Relaxed structures: Fd-3m CoAl2O4(100) on F-43m BN(100)

2 cells of CoAl2O4(100) on 10 of BN(100), with [010] along [02-1]; the film is strained by +0.1% and +0.1% in the plane and +0.0% along its normal. The learned potential PET-MAD placed the film on the substrate, for up to three pairs of terminations. DFT then relaxed up to 6 Å on each side of the interface, with the rest of the substrate held and the rest of the film rigid, and the same atoms of each slab alone.

The strained slab of Fd-3m CoAl2O4(100) alone (36 Al, 18 Co and 72 O atoms), relaxed in r2SCAN+rVV10:
126
Lattice="-2.5531 7.6592 0 -7.6592 -2.5531 0 0 0 32" pbc="T T F"
O -9.17 4.307 6.607
O -4.172 2.312 6.726
O -5.536 -0.41 6.785
O -8.527 1.1 7.016
Co -2.618 3 7.066
Al -8.975 2.775 7.182
Al -4.847 0.943 7.48
Co -6.214 -1.846 7.639
O -3.521 0.245 8.733
O -6.181 1.625 8.714
Al -7.972 0.816 8.822
O -8.393 2.768 8.889
O -3.886 6.779 8.88
O -7.569 -1.019 8.995
O -2.142 2.682 9.041
O -7.262 5.276 9.034
Al -1.715 0.865 9.085
Al -6.659 3.444 9.116
O -5.022 4.231 9.098
Al -5.525 6.025 9.058
Co -2.366 6.073 9.86
Co -4.844 0.937 10.083
O -8.07 0.757 10.779
Al -7.398 -1.01 10.938
O -1.592 1.083 10.913
Al -2.277 2.876 10.927
O -6.673 3.605 10.936
O -5.611 5.905 10.914
Al -4.816 4.144 10.957
Al -7.426 5.37 10.965
O -5.571 -0.51 11.083
O -4.117 2.368 11.099
O -2.978 4.638 11.071
O -9.253 4.881 11.075
Co -2.291 -0.355 12.015
Co -7.426 2.149 11.987
O -7.25 -1.063 12.874
O -2.429 2.927 12.874
O -4.697 4.043 12.874
O -7.535 5.48 12.874
Al -5.478 -0.344 12.989
Al -4.202 2.209 12.989
Al -9.308 4.762 12.989
Al -2.925 4.762 12.989
O -3.705 0.373 13.106
O -5.974 1.49 13.105
O -8.811 2.926 13.106
O -3.421 6.596 13.105
Co -1.01 2.209 13.998
Co -6.116 4.763 13.998
O -5.398 -0.202 14.892
O -4.281 2.066 14.891
O -9.387 4.619 14.891
O -2.845 4.904 14.892
Al -3.563 0.293 15.007
Al -6.115 1.571 15.007
Al -8.669 2.846 15.007
Al -3.562 6.677 15.007
O -1.728 0.79 15.122
O -7.95 1.075 15.123
O -6.835 3.343 15.122
O -5.397 6.181 15.123
Co -6.117 -1.621 16.016
Co -3.564 3.485 16.016
O -3.421 0.214 16.908
O -6.258 1.65 16.908
O -8.527 2.767 16.908
O -3.705 6.757 16.908
Al -8.031 0.932 17.024
Al -1.648 0.932 17.024
Al -6.754 3.485 17.024
Al -5.478 6.038 17.024
O -7.535 -0.903 17.14
O -2.145 2.766 17.14
O -4.982 4.203 17.14
O -7.251 5.319 17.14
Co -4.84 0.933 18.033
Co -2.286 6.039 18.033
O -8.111 0.79 18.925
O -1.568 1.074 18.926
O -6.674 3.627 18.926
O -5.558 5.896 18.925
Al -7.392 -0.983 19.041
Al -2.286 2.847 19.041
Al -4.839 4.123 19.041
Al -7.392 5.4 19.041
O -5.558 -0.486 19.157
O -4.12 2.351 19.157
O -3.005 4.62 19.157
O -9.227 4.904 19.157
Co -2.358 -0.309 20.037
Co -7.464 2.244 20.037
O -7.258 -1.064 20.946
O -4.705 4.042 20.946
O -2.432 2.919 20.955
O -7.538 5.473 20.955
Al -5.475 -0.342 21.052
O -5.965 1.533 21.065
Al -4.182 2.208 21.052
Al -9.288 4.761 21.052
Al -2.922 4.764 21.052
O -3.412 6.639 21.065
O -3.733 0.388 21.214
O -8.839 2.941 21.214
Co -1.087 2.085 22.073
Co -6.193 4.638 22.073
O -5.507 -0.144 22.916
Al -6.202 1.632 22.853
O -2.954 4.963 22.916
Al -3.648 6.739 22.853
O -7.919 0.983 23.138
O -4.352 2.113 23.072
O -9.458 4.667 23.072
O -5.366 6.089 23.138
O -1.82 0.7 23.192
O -6.926 3.253 23.192
Al -3.65 0.311 23.279
Al -8.756 2.865 23.279
Co -6.522 -1.361 24.102
Co -3.969 3.745 24.102
Al -8.211 0.819 24.911
Al -5.658 5.925 24.911
O -3.916 -0.259 25
O -9.022 2.294 25
O -7.394 -0.514 25.488
O -4.841 4.593 25.488

The strained slab of Fd-3m CoAl2O4(100) alone (36 Al, 18 Co and 72 O atoms), relaxed in r2SCAN+rVV10:
126
Lattice="-2.5531 7.6592 0 -7.6592 -2.5531 0 0 0 32" pbc="T T F"
O -8.988 4.761 6.621
O -3.989 2.765 6.74
O -5.353 0.043 6.799
O -8.345 1.554 7.031
Co -2.435 3.453 7.08
Al -8.791 3.23 7.197
Al -4.665 1.397 7.495
Co -6.032 -1.393 7.654
O -3.339 0.698 8.748
O -5.999 2.079 8.729
Al -7.791 1.27 8.838
O -8.21 3.222 8.903
O -3.705 7.232 8.897
O -7.386 -0.565 9.011
O -7.081 5.729 9.05
Al -1.533 1.318 9.1
O -1.96 3.135 9.056
Al -6.476 3.897 9.13
O -4.84 4.686 9.113
Al -5.344 6.479 9.074
Co -2.184 6.527 9.875
Co -4.662 1.391 10.098
O -7.889 1.211 10.795
O -1.41 1.537 10.928
Al -2.097 3.328 10.942
O -5.43 6.359 10.93
Al -7.215 -0.554 10.954
O -6.491 4.058 10.951
Al -4.634 4.6 10.973
Al -7.246 5.822 10.981
O -5.387 -0.058 11.098
O -3.938 2.823 11.114
O -2.794 5.092 11.086
O -9.074 5.336 11.089
Co -2.11 0.099 12.031
Co -7.244 2.604 12.002
O -7.062 -0.594 12.889
O -2.255 3.367 12.889
O -4.509 4.512 12.889
O -7.361 5.92 12.889
Al -5.297 0.11 13.004
Al -4.021 2.663 13.005
Al -9.127 5.216 13.005
Al -2.744 5.216 13.004
O -3.531 0.814 13.121
O -5.786 1.959 13.121
O -8.637 3.367 13.121
O -3.233 7.066 13.121
Co -8.489 0.109 14.013
Co -5.936 5.215 14.013
O -5.231 0.259 14.906
O -4.087 2.513 14.907
O -9.193 5.067 14.907
O -2.678 5.365 14.906
Al -3.382 0.748 15.022
Al -5.935 2.024 15.022
Al -8.488 3.301 15.022
Al -3.382 7.13 15.022
O -1.533 1.236 15.138
O -7.785 1.536 15.138
O -6.639 3.789 15.138
O -5.232 6.642 15.138
Co -5.936 -1.167 16.031
Co -3.383 3.939 16.031
O -3.233 0.682 16.923
O -6.085 2.09 16.923
O -8.339 3.235 16.923
O -3.532 7.196 16.923
Al -7.85 1.386 17.039
Al -1.468 1.386 17.039
Al -6.574 3.939 17.039
Al -5.297 6.492 17.039
O -7.361 -0.463 17.155
O -1.956 3.236 17.155
O -4.808 4.644 17.155
O -7.062 5.789 17.155
Co -4.66 1.386 18.048
Co -9.766 3.939 18.048
O -7.916 1.237 18.941
O -1.401 1.535 18.94
O -6.508 4.088 18.94
O -5.363 6.343 18.941
Al -7.211 -0.529 19.056
Al -2.106 3.3 19.057
Al -4.658 4.577 19.056
Al -7.212 5.853 19.057
O -5.363 -0.041 19.172
O -3.955 2.812 19.172
O -2.81 5.065 19.172
O -9.061 5.365 19.172
Co -2.162 0.136 20.048
Co -7.268 2.689 20.048
O -7.077 -0.597 20.956
O -2.242 3.369 20.977
O -4.524 4.509 20.956
O -7.348 5.922 20.977
Al -5.29 0.077 21.092
O -5.827 1.896 21.094
Al -4.04 2.664 21.054
Al -9.146 5.217 21.054
Al -2.737 5.183 21.092
O -3.274 7.002 21.094
O -3.553 0.824 21.224
O -8.659 3.377 21.224
Co -8.402 0.263 22.084
Co -5.849 5.369 22.084
Al -6.022 2.008 22.906
O -4.209 2.563 22.882
O -9.315 5.116 22.882
Al -3.469 7.114 22.906
O -5.262 0.284 23.114
O -1.448 1.237 23.127
O -6.554 3.79 23.127
O -2.709 5.39 23.114
Al -3.403 0.868 23.19
Al -8.509 3.421 23.19
O -2.683 -0.864 23.281
O -7.789 1.689 23.281
Co -6.118 -1.307 24.336
Co -3.565 3.799 24.336
Al -1.273 1.918 24.789
Al -6.379 4.471 24.789
O -2.958 1.996 24.968
O -8.064 4.549 24.968
O -7.411 -0.568 25.458
O -4.859 4.538 25.458

The interface (36 Al, 80 B, 18 Co, 80 N and 72 O atoms), relaxed in r2SCAN+rVV10:
286
Lattice="-2.5531 7.6592 0 -7.6592 -2.5531 0 0 0 48" pbc="T T F"
B -5.109 0.002 7.36
B -0.003 0.002 7.36
B -7.662 2.555 7.36
B -2.556 2.555 7.36
B -5.109 5.108 7.36
N -7.661 -1.284 7.744
N -5.107 -1.267 7.741
N -7.66 1.286 7.741
N -5.107 1.27 7.744
N -2.554 1.286 7.741
N -7.661 3.823 7.744
N -5.107 3.839 7.741
N -2.554 3.823 7.744
N -5.107 6.376 7.744
N -2.554 6.392 7.741
B -6.383 -1.276 8.648
B -3.828 -1.276 8.648
B -6.382 1.277 8.648
B -3.83 1.277 8.648
B -1.276 1.277 8.648
B -8.935 3.831 8.648
B -6.383 3.83 8.648
B -3.828 3.83 8.648
B -1.277 3.83 8.648
B -3.83 6.383 8.648
N -6.395 0 9.555
N -3.817 0 9.556
N -1.289 0 9.555
N -8.948 2.553 9.555
N -6.37 2.553 9.556
N -3.842 2.553 9.555
N -1.264 2.553 9.556
N -8.923 5.106 9.556
N -6.395 5.106 9.555
N -3.817 5.106 9.556
B -7.658 0.001 10.463
B -5.106 0 10.462
B -2.552 0.001 10.463
B 0 0 10.462
B -7.659 2.553 10.462
B -5.105 2.554 10.463
B -2.553 2.553 10.462
B -7.658 5.107 10.463
B -5.106 5.106 10.462
B -2.552 5.107 10.463
N -7.659 -1.276 11.352
N -5.106 -1.276 11.352
N -7.659 1.276 11.352
N -5.106 1.277 11.352
N -2.553 1.276 11.352
N -7.659 3.83 11.352
N -5.106 3.83 11.352
N -2.553 3.83 11.352
N -5.106 6.383 11.352
N -2.553 6.383 11.352
B -6.383 -1.276 12.255
B -3.83 -1.276 12.255
B -6.383 1.276 12.255
B -3.83 1.276 12.255
B -1.276 1.277 12.255
B -8.936 3.83 12.255
B -6.383 3.83 12.255
B -3.83 3.83 12.255
B -1.276 3.83 12.255
B -3.83 6.383 12.255
N -6.383 0 13.157
N -3.83 0 13.157
N -1.276 0 13.157
N -8.936 2.553 13.157
N -6.383 2.553 13.157
N -3.83 2.553 13.157
N -1.276 2.553 13.157
N -8.936 5.106 13.157
N -6.383 5.106 13.157
N -3.83 5.106 13.157
B -7.659 0 14.06
B -5.106 0 14.06
B -2.553 0 14.06
B 0 0 14.06
B -7.659 2.553 14.06
B -5.106 2.553 14.06
B -2.553 2.553 14.06
B -7.659 5.106 14.06
B -5.106 5.106 14.06
B -2.553 5.106 14.06
N -7.659 -1.276 14.963
N -5.106 -1.276 14.963
N -7.659 1.276 14.963
N -5.106 1.277 14.963
N -2.553 1.276 14.963
N -7.659 3.83 14.963
N -5.106 3.83 14.963
N -2.553 3.83 14.963
N -5.106 6.383 14.963
N -2.553 6.383 14.963
B -6.383 -1.276 15.865
B -3.83 -1.276 15.865
B -6.383 1.276 15.865
B -3.83 1.276 15.865
B -1.276 1.277 15.865
B -8.936 3.83 15.865
B -6.383 3.83 15.865
B -3.83 3.83 15.865
B -1.276 3.83 15.865
B -3.83 6.383 15.865
N -6.383 0 16.768
N -3.83 0 16.768
N -1.276 0 16.768
N -8.936 2.553 16.768
N -6.383 2.553 16.768
N -3.83 2.553 16.768
N -1.276 2.553 16.768
N -8.936 5.106 16.768
N -6.383 5.106 16.768
N -3.83 5.106 16.768
B -7.66 -0.006 17.682
B -5.11 0.003 17.663
B -2.556 0.003 17.663
B -7.655 2.554 17.681
B -5.114 2.558 17.664
B -2.546 2.552 17.665
B -10.21 5.103 17.669
B -7.658 5.102 17.67
B -5.11 5.11 17.662
B -2.547 5.107 17.674
N -2.556 1.286 18.542
N -5.117 6.38 18.548
N -7.659 -1.287 18.577
N -5.104 -1.259 18.567
N -7.646 1.284 18.615
N -5.122 1.266 18.559
N -7.658 3.811 18.597
N -5.115 3.839 18.561
N -2.533 3.826 18.571
N -2.553 6.387 18.575
B -6.372 -1.349 19.453
B -3.83 -1.261 19.471
B -1.315 1.212 19.488
B -6.35 1.292 19.494
B -3.828 1.304 19.454
B -3.812 3.817 19.454
B -1.289 3.827 19.512
B -8.962 3.858 19.503
B -6.366 3.862 19.469
B -3.847 6.402 19.472
N -3.808 0.056 20.344
N -3.817 2.539 20.302
N -8.898 5.127 20.329
N -3.837 5.099 20.299
N -1.35 -0.007 20.369
N -6.294 2.523 20.425
N -1.238 2.529 20.381
N -6.392 5.142 20.405
N -6.358 -0.004 20.541
N -8.99 2.535 20.491
B -7.67 -0.131 20.837
B -4.967 2.681 21.042
B -7.691 5.048 21.037
B -2.573 -0.143 21.064
B -2.659 5.166 21.104
Al -7.565 2.671 21.777
Al -4.942 5.147 21.932
Co -4.851 -0.1 22.129
O -2.849 -0.812 22.248
O -4.975 3.305 22.271
O -7.68 4.398 22.26
O -3.005 5.306 22.396
O -7.343 2.354 23.524
Co -1.706 4.846 23.688
O -8.192 -0.285 23.931
O -5.606 4.758 23.987
O -5.613 -1.367 24.149
O -4.104 1.375 24.133
Al -4.664 3.15 24.07
Al -7.45 4.586 24.08
Al -7.453 -1.908 24.307
O -1.507 0.115 24.292
Al -2.249 1.73 24.317
O -2.897 3.547 24.327
O -9.256 4.051 24.36
Co -7.397 1.099 25.03
Co -4.866 6.265 25.066
O -4.73 3.05 25.969
O -7.493 4.522 25.995
Al -5.441 -1.281 26.122
Al -4.233 1.214 26.113
O -2.481 1.936 26.147
O -7.177 -1.976 26.151
O -8.778 1.945 26.247
Al -9.285 3.823 26.201
Al -2.928 3.772 26.204
O -3.707 -0.605 26.255
O -5.987 0.546 26.251
O -3.411 5.607 26.273
Co -6.105 3.793 27.149
Co -1.008 1.235 27.197
O -5.388 -1.174 28.059
O -4.272 1.095 28.059
O -9.378 3.648 28.059
O -2.835 3.932 28.059
Al -3.554 -0.678 28.175
Al -6.107 0.599 28.174
Al -8.66 1.876 28.175
Al -3.554 5.705 28.174
O -1.72 -0.181 28.291
O -7.942 0.103 28.291
O -6.826 2.372 28.291
O -5.389 5.209 28.291
Co -3.553 2.514 29.183
Co -8.659 5.067 29.183
O -3.411 -0.757 30.077
O -6.249 0.679 30.076
O -8.518 1.796 30.077
O -3.696 5.785 30.076
Al -8.022 -0.04 30.192
Al -1.639 -0.04 30.192
Al -6.745 2.513 30.192
Al -5.469 5.066 30.192
O -7.525 -1.874 30.308
O -2.135 1.795 30.308
O -4.972 3.232 30.308
O -7.241 4.348 30.308
Co -4.83 -0.039 31.201
Co -2.277 5.067 31.201
O -8.102 -0.182 32.093
O -1.559 0.103 32.093
O -6.665 2.656 32.093
O -5.549 4.925 32.093
Al -7.383 -1.954 32.209
Al -2.277 1.876 32.209
Al -4.83 3.152 32.209
Al -7.383 4.429 32.209
O -5.549 -1.458 32.325
O -4.113 1.379 32.325
O -2.996 3.648 32.325
O -9.219 3.933 32.325
Co -7.383 1.237 33.218
Co -4.83 6.343 33.218
O -7.241 -2.034 34.111
O -2.42 1.955 34.11
O -4.688 3.072 34.111
O -7.526 4.508 34.11
Al -5.468 -1.316 34.227
Al -4.193 1.237 34.227
Al -9.299 3.79 34.227
Al -2.915 3.79 34.227
O -3.696 -0.597 34.342
O -5.964 0.518 34.343
O -8.802 1.956 34.342
O -3.411 5.624 34.343
Co -0.972 1.292 35.218
Co -6.078 3.845 35.218
O -5.4 -1.18 36.147
O -4.259 1.101 36.126
O -9.365 3.654 36.126
O -2.847 3.927 36.147
Al -3.539 -0.665 36.224
Al -8.645 1.888 36.224
O -1.649 -0.208 36.264
Al -6.093 0.569 36.262
O -6.755 2.345 36.264
Al -3.54 5.675 36.262
O -7.931 0.124 36.394
O -5.378 5.23 36.394
Co -3.714 2.584 37.254
Co -8.82 5.138 37.254
O -3.343 -0.644 38.052
Al -1.56 0 38.076
O -8.45 1.909 38.052
Al -6.666 2.553 38.076
O -6.239 0.717 38.284
O -2.203 1.744 38.297
O -7.309 4.297 38.297
O -3.686 5.823 38.284
Al -8.077 0.069 38.36
Al -5.524 5.175 38.36
O -7.614 -1.749 38.451
O -5.061 3.357 38.451
Co -4.6 -0.042 39.506
Co -2.047 5.065 39.506
Al -2.753 2.184 39.959
Al -7.859 4.737 39.959
O -1.451 3.258 40.138
O -6.557 5.811 40.138
O -4.009 1.326 40.628
O -9.115 3.879 40.628
